Relaxed structures from a DFT study of these cases:
- a regular Si-Si bond with added H near the interface of nitrided SiO2 on Si(001)
- a regular Si-Si bond near the interface of nitrided SiO2 on Si(001)

They can include metastable forms and reference structures, such as a clean host or a free molecule. Learned potentials proposed many of the starting structures, and made any amorphous part.

A periodic cell (H6N9O79Si169, charge +1), relaxed in r2SCAN:
263
Lattice="12.1738 0 0 0 12.1738 0 0.1774 0.0424 29.7856" pbc="T T T"
O 0.75 5.77 0.131
O 4.864 9.846 0.17
O 7.215 2.589 0.308
Si 10.696 11.722 0.335
Si 1.612 0.288 0.369
Si 4.039 5.384 0.548
Si 8.763 3.049 0.554
O 1.295 3.413 0.641
Si 10.77 7.877 0.6
Si 6.36 10.366 0.611
Si 5.781 1.911 0.664
Si 8.489 6.996 0.732
Si 3.419 9.278 0.725
Si 0.079 6.337 1.558
Si 9.792 1.261 1.732
Si 1.414 2.21 1.744
Si 10.943 9.874 1.808
Si 4.856 3.664 1.898
Si 8.613 4.963 1.884
Si 3.76 7.289 1.874
Si 7.35 8.646 1.904
Si 6.103 0.036 2.003
Si 2.418 10.935 1.966
Si 11.644 1.841 3.096
Si 10.563 5.437 3.087
Si 1.842 6.753 3.121
Si 8.028 0.616 3.212
Si 3.082 2.971 3.246
Si 6.739 4.322 3.193
Si 5.56 7.917 3.241
Si 9.166 9.284 3.244
Si 0.595 10.3 3.244
Si 4.239 11.639 3.297
Si 9.857 7.324 4.439
Si 0.035 0.025 4.523
Si 7.38 2.473 4.527
Si 11.059 3.645 4.518
Si 2.433 4.882 4.483
Si 6.151 6.103 4.596
Si 1.252 8.503 4.582
Si 4.897 9.758 4.566
Si 3.701 1.246 4.681
Si 8.577 11.028 4.655
Si 1.837 0.622 5.943
Si 5.576 1.856 5.939
Si 9.209 3.076 5.882
Si 0.666 4.273 5.908
Si 4.273 5.487 5.877
Si 8.03 6.718 5.862
Si 11.6 7.915 5.912
Si 3.086 9.131 5.923
Si 6.722 10.38 5.934
Si 10.429 11.612 5.952
Si 7.376 8.531 7.242
Si 6.139 0.024 7.302
Si 9.805 1.266 7.278
Si 1.266 2.464 7.29
Si 4.918 3.683 7.265
Si 8.602 4.901 7.254
Si 0.044 6.097 7.266
Si 3.694 7.299 7.273
Si 11.018 9.752 7.276
Si 2.473 10.96 7.272
Si 7.985 0.628 8.629
Si 11.617 1.867 8.648
Si 3.103 3.061 8.641
Si 6.752 4.301 8.607
Si 10.409 5.506 8.637
Si 1.865 6.698 8.635
Si 5.544 7.917 8.608
Si 9.18 9.148 8.624
Si 0.67 10.345 8.638
Si 4.296 11.582 8.632
Si 0.063 0.014 9.969
Si 3.692 1.226 9.996
Si 7.369 2.464 9.959
Si 11.027 3.698 10.002
Si 2.495 4.888 10.01
Si 6.141 6.109 9.994
Si 9.783 7.328 9.998
Si 1.269 8.522 10.002
Si 4.914 9.744 9.973
Si 8.577 10.968 9.986
Si 5.543 1.841 11.306
Si 9.189 3.097 11.321
Si 6.735 10.365 11.332
Si 10.423 11.569 11.318
Si 1.865 0.611 11.361
Si 0.68 4.262 11.379
Si 4.311 5.541 11.373
Si 7.963 6.697 11.364
Si 11.608 7.937 11.358
Si 3.098 9.12 11.358
Si 9.842 1.257 12.612
Si 4.953 3.676 12.639
Si 6.125 0.023 12.685
Si 8.577 4.874 12.744
Si 12.239 6.112 12.699
Si 7.308 8.525 12.689
Si 11.004 9.77 12.726
Si 2.464 10.938 12.704
Si 1.283 2.421 12.751
Si 3.711 7.358 12.802
Si 8.023 0.696 13.925
Si 3.184 3.042 14.012
Si 9.135 9.138 14.006
Si 4.279 11.558 14.044
Si 11.594 1.786 14.084
Si 6.712 4.266 14.07
Si 10.458 5.45 14.061
Si 1.838 6.711 14.118
Si 0.657 10.329 14.12
Si 5.555 7.983 14.177
Si 9.769 7.295 15.342
Si 8.446 11.027 15.273
Si 3.746 1.221 15.388
Si 7.347 2.411 15.38
Si 2.539 4.83 15.359
Si 11.068 3.622 15.457
Si 6.152 6.069 15.474
Si 12.224 12.15 15.507
Si 1.219 8.519 15.558
Si 4.947 9.875 15.551
H 8.582 4.96 16.372
Si 9.017 3.536 16.58
H 10.9 9.587 16.588
Si 10.34 11.193 16.591
Si 5.733 1.279 16.656
Si 0.891 3.868 16.696
Si 4.178 5.816 16.721
Si 7.928 6.963 16.719
Si 6.584 11.214 16.715
Si 1.859 0.895 16.754
Si 11.408 8.057 16.82
Si 3.195 8.88 16.816
O 3.695 7.344 17.039
O 7.283 8.505 17.013
O 1.351 2.383 17.26
O 0.726 4.891 17.95
H 5.562 1.817 18.032
O 2.301 12.134 18.026
O 9.027 3.431 18.216
O 4.252 5.153 18.213
N 10.002 11.161 18.272
O 0.418 10.409 18.431
N 7.207 10.811 18.355
Si 7.06 9.099 18.522
N 3.02 9.475 18.456
Si 1.964 10.769 18.843
Si 8.408 6.67 19.017
O 5.58 8.74 19.017
O 8.338 1.121 19.137
Si 8.515 11.667 19.065
Si 11.18 7.48 19.277
Si 11.243 10.533 19.324
O 8.134 8.263 19.427
Si 8.418 2.708 19.527
Si 0.853 5.233 19.524
O 7.173 5.773 19.53
Si 4.091 8.731 19.622
Si 3.833 5.578 19.731
N 9.961 6.212 19.669
O 0.443 6.811 19.669
O 6.92 3.219 19.941
O 3.749 7.182 19.951
O 2.352 4.989 20.061
N 10.981 8.995 20.13
O 11.897 4.362 20.287
O 1.965 11.012 20.435
O 11.336 11.716 20.432
Si 6.561 4.689 20.56
O 8.756 11.215 20.607
Si 10.378 4.794 20.712
O 4.962 4.892 20.67
N 9.418 3.289 20.824
O 4.06 9.619 20.98
Si 10.072 11.687 21.463
Si 2.93 10.569 21.662
O 7.348 4.991 21.945
Si 10.726 8.993 21.867
O 9.833 0.906 22.139
O 10.498 5.348 22.247
O 9.423 8.158 22.301
O 3.483 11.942 22.299
Si 9.308 2.41 22.351
O 10.449 10.489 22.45
O 12.039 8.469 22.647
O 2.177 9.694 22.776
O 7.835 2.246 23.043
O 5.846 0.503 23.096
O 10.373 3.028 23.376
Si 7.033 5.638 23.397
O 5.438 5.493 23.466
O 7.389 7.213 23.546
Si 4.305 0.32 23.567
O 0.423 4.445 23.61
Si 10.991 4.506 23.552
Si 0.968 9.107 23.655
Si 8.7 8.151 23.768
Si 6.983 1.229 24.002
O 2.89 5.244 24.014
O 3.853 1.776 24.154
O 8.37 9.648 24.316
O 7.793 4.785 24.544
O 7.934 0.081 24.573
Si 4.367 5.425 24.645
O 1.457 7.913 24.622
O 0.388 10.285 24.58
Si 1.568 4.639 24.725
H 9.591 7.504 24.723
O 4.137 11.396 24.744
O 10.372 5.066 24.928
O 10.292 11.43 25.088
O 6.18 1.956 25.248
Si 8.732 10.993 25.165
Si 4.621 2.458 25.444
O 1.873 3.289 25.55
O 4.653 4.08 25.503
O 4.527 6.789 25.497
Si 8.976 4.649 25.653
Si 11.669 10.921 25.755
O 1.08 5.646 25.868
O 5.352 9.391 25.885
Si 0.897 7.22 25.976
Si 4.345 10.648 26.146
O 9.058 3.146 26.248
O 11.499 7.457 26.22
Si 5.264 7.866 26.462
O 0.356 12.067 26.492
O 2.966 9.991 26.713
O 8.36 10.763 26.716
O 6.746 7.37 26.792
N 3.764 2.039 26.9
O 8.71 5.653 26.867
O 11.271 9.888 26.925
Si 2.285 2.933 27.079
O 1.695 7.758 27.258
O 9.217 8.202 27.264
Si 10.815 8.408 27.329
O 4.844 11.74 27.251
O 10.792 1.49 27.479
Si 8.146 7.017 27.493
Si 9.391 2.27 27.582
O 1.148 2.031 27.749
Si 2.864 8.73 27.739
Si 12.24 0.852 27.768
N 8.227 1.054 27.846
H 7.261 1.351 27.778
O 4.297 7.954 27.763
Si 4.204 0.841 28.048
O 2.343 4.25 28.047
Si 8.437 11.556 28.127
O 9.532 3.317 28.83
O 11.351 8.082 28.803
O 9.857 11.333 28.901
O 2.942 0.407 28.971
O 5.342 1.475 29.009
O 7.289 10.862 29.03
O 7.924 6.803 29.066
H 5.129 5.625 29.176
O 2.559 9.187 29.245
N 0.208 0.108 29.348
Si 2.096 4.703 29.603

A periodic cell (H6N9O79Si169, net moment 1 μB), relaxed in r2SCAN:
263
Lattice="12.1738 0 0 0 12.1738 0 0.1774 0.0424 29.7856" pbc="T T T"
O 0.756 5.772 0.13
O 4.868 9.85 0.166
O 7.218 2.595 0.3
Si 10.697 11.732 0.335
Si 1.613 0.293 0.369
Si 8.766 3.058 0.549
Si 4.047 5.389 0.545
O 1.308 3.413 0.631
Si 10.781 7.879 0.594
Si 6.364 10.373 0.609
Si 5.786 1.916 0.66
Si 8.499 7 0.724
Si 3.425 9.279 0.725
Si 0.086 6.339 1.559
Si 9.797 1.271 1.728
Si 1.421 2.215 1.742
Si 10.95 9.879 1.799
Si 4.863 3.668 1.894
Si 8.621 4.968 1.881
Si 3.77 7.291 1.873
Si 7.358 8.649 1.895
Si 6.109 0.042 1.999
Si 2.423 10.938 1.961
Si 11.651 1.847 3.092
Si 10.573 5.436 3.084
Si 1.851 6.756 3.118
Si 8.036 0.619 3.208
Si 3.089 2.973 3.243
Si 6.748 4.324 3.188
Si 5.571 7.92 3.235
Si 9.176 9.284 3.236
Si 0.601 10.303 3.239
Si 4.245 11.644 3.29
Si 9.871 7.325 4.433
Si 0.043 0.03 4.518
Si 7.389 2.476 4.522
Si 11.069 3.648 4.519
Si 2.442 4.885 4.478
Si 6.161 6.106 4.59
Si 1.261 8.508 4.577
Si 4.91 9.763 4.555
Si 8.59 11.03 4.648
Si 3.708 1.246 4.676
Si 1.844 0.625 5.94
Si 5.583 1.855 5.93
Si 9.218 3.076 5.88
Si 0.679 4.274 5.907
Si 4.283 5.489 5.869
Si 8.043 6.715 5.853
Si 11.612 7.915 5.909
Si 3.099 9.139 5.91
Si 6.734 10.38 5.926
Si 10.44 11.613 5.949
Si 7.394 8.529 7.23
Si 6.152 0.024 7.292
Si 9.816 1.267 7.276
Si 1.28 2.467 7.292
Si 4.925 3.68 7.253
Si 8.61 4.901 7.251
Si 0.057 6.097 7.266
Si 3.706 7.308 7.256
Si 11.032 9.752 7.272
Si 2.483 10.962 7.266
Si 7.996 0.624 8.623
Si 11.63 1.87 8.646
Si 3.12 3.064 8.642
Si 6.755 4.291 8.598
Si 10.418 5.503 8.633
Si 1.886 6.711 8.623
Si 5.561 7.91 8.588
Si 9.194 9.146 8.617
Si 0.685 10.341 8.636
Si 4.308 11.584 8.621
Si 4.931 9.736 9.945
Si 0.082 0.016 9.958
Si 3.719 1.227 9.995
Si 7.382 2.458 9.954
Si 11.039 3.7 10.001
Si 2.519 4.908 9.996
Si 6.14 6.098 9.978
Si 9.793 7.325 9.992
Si 1.279 8.518 10.007
Si 8.591 10.965 9.979
Si 1.885 0.617 11.346
Si 5.575 1.825 11.32
Si 9.2 3.084 11.32
Si 7.962 6.673 11.335
Si 3.129 9.112 11.339
Si 6.742 10.35 11.31
Si 10.441 11.568 11.305
Si 0.702 4.301 11.351
Si 4.325 5.54 11.389
Si 11.61 7.936 11.364
Si 9.867 1.248 12.608
Si 7.278 8.487 12.642
Si 1.321 2.463 12.695
Si 4.994 3.671 12.651
Si 8.593 4.869 12.731
Si 12.23 6.112 12.715
Si 10.992 9.771 12.72
Si 2.496 10.934 12.667
Si 6.169 12.166 12.693
Si 3.693 7.358 12.819
Si 8.084 0.62 13.947
Si 9.089 9.091 13.944
Si 11.646 1.867 14.015
Si 3.204 3.057 13.995
Si 4.296 11.56 14.03
Si 6.766 4.248 14.088
Si 10.436 5.456 14.083
Si 0.697 10.331 14.06
Si 1.798 6.756 14.15
Si 5.551 7.97 14.18
Si 0.302 0.103 15.274
Si 2.538 4.849 15.331
Si 9.758 7.309 15.335
Si 8.409 10.898 15.284
Si 3.819 1.247 15.37
Si 7.438 2.381 15.351
Si 11.071 3.646 15.462
Si 6.152 6.042 15.484
Si 1.112 8.567 15.599
Si 4.91 9.866 15.551
H 11.283 11.51 16.18
Si 5.808 1.281 16.614
Si 1.941 0.926 16.697
Si 9.321 2.7 16.682
Si 0.912 3.863 16.667
Si 4.157 5.825 16.712
Si 7.919 6.969 16.704
Si 10.158 10.468 16.737
Si 6.552 11.191 16.71
Si 3.133 8.885 16.802
Si 11.216 8.302 16.852
H 9.835 1.332 16.975
O 3.662 7.352 17.018
O 7.241 8.484 17.02
O 1.399 2.391 17.235
O 0.747 4.869 17.931
H 5.619 1.833 17.982
O 2.298 12.122 17.967
O 8.92 3.411 18.14
O 4.221 5.168 18.21
N 7.146 10.797 18.37
N 9.905 10.998 18.359
Si 7.021 9.083 18.53
N 2.988 9.479 18.452
O 0.388 10.438 18.48
Si 1.944 10.793 18.825
Si 8.393 6.654 18.999
O 5.546 8.707 19.029
Si 8.466 11.627 19.107
O 8.318 1.096 19.182
Si 11.153 7.485 19.244
O 8.105 8.244 19.423
Si 11.209 10.498 19.37
Si 8.382 2.7 19.504
Si 0.836 5.229 19.497
O 7.147 5.764 19.504
O 0.417 6.801 19.626
Si 4.051 8.73 19.613
Si 3.801 5.584 19.728
N 9.936 6.201 19.658
O 6.893 3.216 19.951
O 3.698 7.185 19.956
O 2.326 4.985 20.069
N 10.992 8.961 20.186
O 11.878 4.355 20.259
O 1.979 11.077 20.415
Si 6.538 4.694 20.544
O 11.268 11.707 20.454
Si 10.362 4.793 20.684
O 4.939 4.904 20.665
O 8.665 11.219 20.675
N 9.399 3.287 20.798
O 4.03 9.618 20.976
Si 10.011 11.669 21.49
Si 2.913 10.59 21.642
O 7.331 5.012 21.928
Si 10.713 8.971 21.898
O 9.808 0.898 22.167
O 10.496 5.346 22.224
Si 9.293 2.41 22.327
O 9.407 8.136 22.335
O 3.482 11.946 22.304
O 10.417 10.472 22.474
O 12.006 8.453 22.72
O 2.131 9.724 22.747
O 7.82 2.261 23.037
O 5.845 0.498 23.108
O 10.356 3.033 23.355
Si 7.018 5.645 23.383
Si 10.985 4.505 23.525
O 5.426 5.477 23.461
Si 4.302 0.321 23.569
O 0.419 4.434 23.598
O 7.347 7.225 23.555
Si 0.964 9.12 23.666
Si 8.666 8.151 23.786
Si 6.983 1.239 23.999
O 2.882 5.252 24.02
O 3.851 1.779 24.156
O 8.345 9.656 24.327
O 7.791 4.798 24.53
O 7.939 0.097 24.578
Si 4.362 5.426 24.645
O 1.499 7.94 24.631
O 0.401 10.295 24.607
Si 1.556 4.643 24.716
O 4.124 11.4 24.749
H 9.53 7.5 24.763
O 10.374 5.071 24.906
O 10.289 11.425 25.099
O 6.179 1.965 25.248
Si 8.725 11 25.166
Si 4.62 2.462 25.443
O 4.644 4.084 25.509
O 4.538 6.79 25.495
O 1.865 3.298 25.55
Si 8.978 4.66 25.632
O 1.056 5.657 25.849
Si 11.67 10.932 25.768
O 5.35 9.397 25.882
Si 0.909 7.234 25.966
Si 4.341 10.65 26.148
O 9.056 3.16 26.239
O 11.513 7.498 26.198
Si 5.272 7.87 26.457
O 0.353 12.089 26.493
O 2.967 9.989 26.721
O 8.353 10.773 26.719
O 8.721 5.668 26.848
O 6.758 7.387 26.789
N 3.761 2.043 26.898
O 11.279 9.912 26.954
Si 2.285 2.944 27.077
O 1.709 7.742 27.261
O 9.23 8.215 27.271
Si 10.829 8.423 27.33
O 4.842 11.744 27.25
O 10.793 1.511 27.481
Si 8.159 7.027 27.486
Si 9.389 2.287 27.574
Si 2.871 8.723 27.742
Si 12.239 0.869 27.772
N 8.227 1.068 27.837
H 7.261 1.363 27.759
O 1.148 2.047 27.755
O 4.308 7.954 27.762
Si 4.202 0.846 28.047
O 2.348 4.265 28.04
Si 8.435 11.571 28.125
O 9.527 3.334 28.823
O 11.368 8.068 28.797
O 9.854 11.351 28.9
O 2.941 0.411 28.968
O 5.343 1.481 29.004
O 7.287 10.878 29.029
O 7.937 6.798 29.056
H 5.133 5.629 29.17
O 2.564 9.178 29.247
N 0.208 0.12 29.347
Si 2.104 4.709 29.599

A periodic cell (H6N9O79Si169, charge -1), relaxed in r2SCAN:
263
Lattice="12.1738 0 0 0 12.1738 0 0.1774 0.0424 29.7856" pbc="T T T"
O 0.744 5.765 0.126
O 4.864 9.846 0.167
O 7.212 2.596 0.297
Si 10.699 11.719 0.334
Si 1.615 0.288 0.366
Si 4.031 5.384 0.547
Si 8.763 3.047 0.555
O 1.287 3.405 0.631
Si 10.769 7.881 0.59
Si 6.362 10.36 0.612
Si 5.781 1.914 0.66
Si 8.488 6.999 0.725
Si 3.418 9.279 0.723
Si 0.074 6.341 1.554
Si 9.791 1.259 1.73
Si 1.411 2.21 1.745
Si 10.944 9.875 1.808
Si 4.854 3.666 1.896
Si 8.611 4.966 1.88
Si 3.756 7.291 1.873
Si 7.348 8.644 1.906
Si 6.105 0.038 1.995
Si 2.419 10.937 1.964
Si 11.642 1.847 3.096
Si 10.559 5.446 3.086
Si 1.836 6.761 3.12
Si 8.025 0.622 3.213
Si 3.078 2.978 3.246
Si 6.737 4.33 3.192
Si 5.554 7.923 3.242
Si 9.164 9.291 3.245
Si 0.593 10.309 3.244
Si 4.24 11.648 3.294
Si 9.855 7.335 4.443
Si 0.032 0.034 4.527
Si 7.378 2.482 4.528
Si 11.055 3.655 4.518
Si 2.428 4.892 4.483
Si 6.147 6.111 4.598
Si 1.249 8.514 4.583
Si 4.894 9.768 4.566
Si 3.699 1.253 4.681
Si 8.575 11.036 4.658
Si 1.834 0.635 5.947
Si 5.572 1.869 5.94
Si 9.206 3.088 5.885
Si 0.66 4.287 5.91
Si 4.267 5.501 5.88
Si 8.025 6.732 5.866
Si 11.597 7.931 5.916
Si 3.081 9.148 5.924
Si 6.717 10.391 5.937
Si 10.425 11.625 5.958
Si 6.134 0.036 7.305
Si 9.8 1.28 7.287
Si 1.258 2.48 7.292
Si 4.911 3.697 7.266
Si 8.6 4.916 7.257
Si 12.214 6.113 7.271
Si 3.688 7.319 7.274
Si 7.374 8.547 7.25
Si 11.016 9.768 7.285
Si 2.467 10.975 7.281
Si 7.977 0.639 8.636
Si 3.093 3.082 8.643
Si 6.746 4.319 8.606
Si 10.404 5.529 8.644
Si 1.861 6.726 8.639
Si 5.536 7.936 8.611
Si 9.179 9.167 8.636
Si 4.291 11.601 8.639
Si 11.613 1.888 8.657
Si 0.664 10.365 8.653
Si 12.229 0.038 9.986
Si 3.674 1.248 9.999
Si 7.357 2.48 9.957
Si 11.023 3.722 10.008
Si 2.491 4.916 10.009
Si 6.139 6.129 9.993
Si 9.783 7.349 10.014
Si 1.26 8.542 10.019
Si 4.911 9.765 9.983
Si 8.579 10.988 10.003
Si 5.524 1.867 11.303
Si 9.175 3.116 11.314
Si 6.738 10.372 11.344
Si 10.421 11.595 11.347
Si 1.858 0.633 11.382
Si 0.677 4.306 11.382
Si 4.31 5.566 11.373
Si 7.953 6.718 11.368
Si 11.601 7.966 11.386
Si 3.095 9.145 11.369
Si 9.84 1.302 12.625
Si 4.941 3.703 12.65
Si 6.114 0.048 12.667
Si 1.276 2.468 12.748
Si 8.577 4.891 12.733
Si 12.233 6.139 12.726
Si 7.324 8.538 12.715
Si 2.433 10.947 12.727
Si 3.706 7.373 12.804
Si 10.997 9.801 12.761
Si 7.994 0.742 13.91
Si 3.168 3.085 14.03
Si 4.278 11.57 14.026
Si 11.594 1.881 14.093
Si 6.709 4.301 14.071
Si 10.418 5.521 14.072
Si 1.836 6.772 14.139
Si 9.125 9.181 14.054
Si 5.553 7.992 14.185
Si 0.643 10.356 14.176
Si 8.434 11.101 15.249
Si 3.749 1.234 15.363
Si 7.347 2.449 15.379
Si 2.506 4.879 15.38
Si 9.849 7.365 15.399
Si 12.181 0.059 15.466
Si 11.091 3.73 15.484
Si 6.159 6.088 15.503
Si 4.929 9.888 15.549
Si 1.124 8.501 15.628
H 10.889 9.767 16.265
H 8.573 4.986 16.409
Si 10.366 11.133 16.522
Si 5.732 1.294 16.64
Si 9.037 3.566 16.575
Si 1.846 0.884 16.693
Si 4.166 5.822 16.743
Si 7.978 6.976 16.709
Si 6.583 11.223 16.701
Si 0.904 3.889 16.757
Si 11.668 7.223 16.823
Si 3.158 8.873 16.792
O 7.289 8.501 17.012
O 3.724 7.362 17.054
O 1.374 2.365 17.21
H 5.538 1.84 18.01
O 2.296 12.114 17.964
O 9.046 3.412 18.212
O 0.893 4.679 18.164
O 4.19 5.155 18.245
N 9.996 11.102 18.229
N 7.201 10.809 18.341
N 3.028 9.475 18.444
O 0.427 10.377 18.388
Si 7.073 9.094 18.516
Si 1.956 10.764 18.798
Si 8.446 6.663 19.009
O 5.593 8.744 19.027
Si 8.544 11.637 19.022
O 8.361 1.097 19.128
Si 11.241 7.385 19.203
Si 11.234 10.452 19.252
O 8.133 8.25 19.435
Si 8.441 2.679 19.513
O 7.196 5.764 19.513
Si 4.096 8.734 19.601
Si 0.902 5.168 19.683
N 9.967 6.157 19.699
Si 3.839 5.581 19.779
O 0.465 6.734 19.796
O 6.944 3.203 19.933
O 3.765 7.189 19.973
N 11.015 8.924 20.089
O 2.404 4.987 20.259
O 11.917 4.325 20.444
O 1.973 11.041 20.393
O 11.342 11.642 20.377
Si 6.595 4.68 20.534
O 8.757 11.191 20.579
Si 10.372 4.777 20.743
O 5.004 4.895 20.678
N 9.433 3.246 20.83
O 4.055 9.626 20.968
Si 10.092 11.633 21.411
Si 2.915 10.576 21.619
Si 10.743 8.942 21.801
O 7.373 4.968 21.936
O 9.873 0.846 22.128
Si 9.348 2.351 22.332
O 10.427 5.318 22.301
O 9.43 8.124 22.268
O 3.466 11.939 22.294
O 10.461 10.437 22.409
O 12.028 8.424 22.65
O 2.148 9.709 22.738
O 7.875 2.194 23.047
O 5.841 0.499 23.077
O 10.401 2.969 23.381
Si 7.057 5.614 23.378
Si 4.301 0.315 23.546
O 5.459 5.484 23.462
O 0.417 4.446 23.614
Si 10.98 4.464 23.562
O 7.417 7.185 23.557
Si 0.956 9.1 23.62
Si 8.739 8.118 23.738
Si 6.989 1.202 23.987
O 2.904 5.228 23.995
O 3.851 1.77 24.144
O 8.397 9.606 24.319
O 7.798 4.753 24.537
Si 4.379 5.414 24.627
O 1.475 7.93 24.611
O 0.381 10.276 24.561
O 7.895 12.202 24.582
Si 1.577 4.639 24.708
H 9.639 7.473 24.688
O 4.147 11.398 24.738
O 10.383 4.998 24.965
O 10.284 11.431 25.077
O 6.183 1.94 25.231
Si 8.733 10.961 25.154
Si 4.627 2.448 25.428
O 1.875 3.289 25.541
O 4.66 4.07 25.494
O 4.527 6.778 25.487
Si 8.965 4.612 25.655
Si 11.663 10.91 25.731
O 1.121 5.655 25.858
O 5.355 9.386 25.877
Si 0.916 7.227 25.956
Si 4.354 10.649 26.136
O 11.515 7.437 26.211
O 9.024 3.111 26.259
Si 5.264 7.858 26.447
O 0.35 12.049 26.484
O 2.975 9.998 26.71
O 8.375 10.735 26.714
O 6.742 7.361 26.788
N 3.767 2.033 26.888
O 8.689 5.621 26.868
O 11.261 9.872 26.898
Si 2.286 2.926 27.067
O 1.696 7.772 27.248
O 9.224 8.17 27.239
O 4.853 11.738 27.247
Si 10.82 8.39 27.309
O 10.79 1.476 27.475
Si 8.143 6.997 27.482
Si 9.384 2.246 27.587
O 1.147 2.018 27.728
Si 2.869 8.736 27.732
Si 12.24 0.838 27.758
H 7.26 1.319 27.785
O 4.298 7.952 27.75
N 8.227 1.026 27.859
Si 4.207 0.84 28.041
O 2.34 4.238 28.044
Si 8.445 11.527 28.124
O 9.535 3.3 28.829
O 11.348 8.083 28.791
O 9.866 11.314 28.898
O 2.944 0.409 28.964
O 5.343 1.479 29.001
O 7.296 10.832 29.025
O 7.924 6.804 29.057
H 5.113 5.627 29.169
O 2.565 9.19 29.238
N 0.212 0.104 29.341
Si 2.09 4.697 29.599
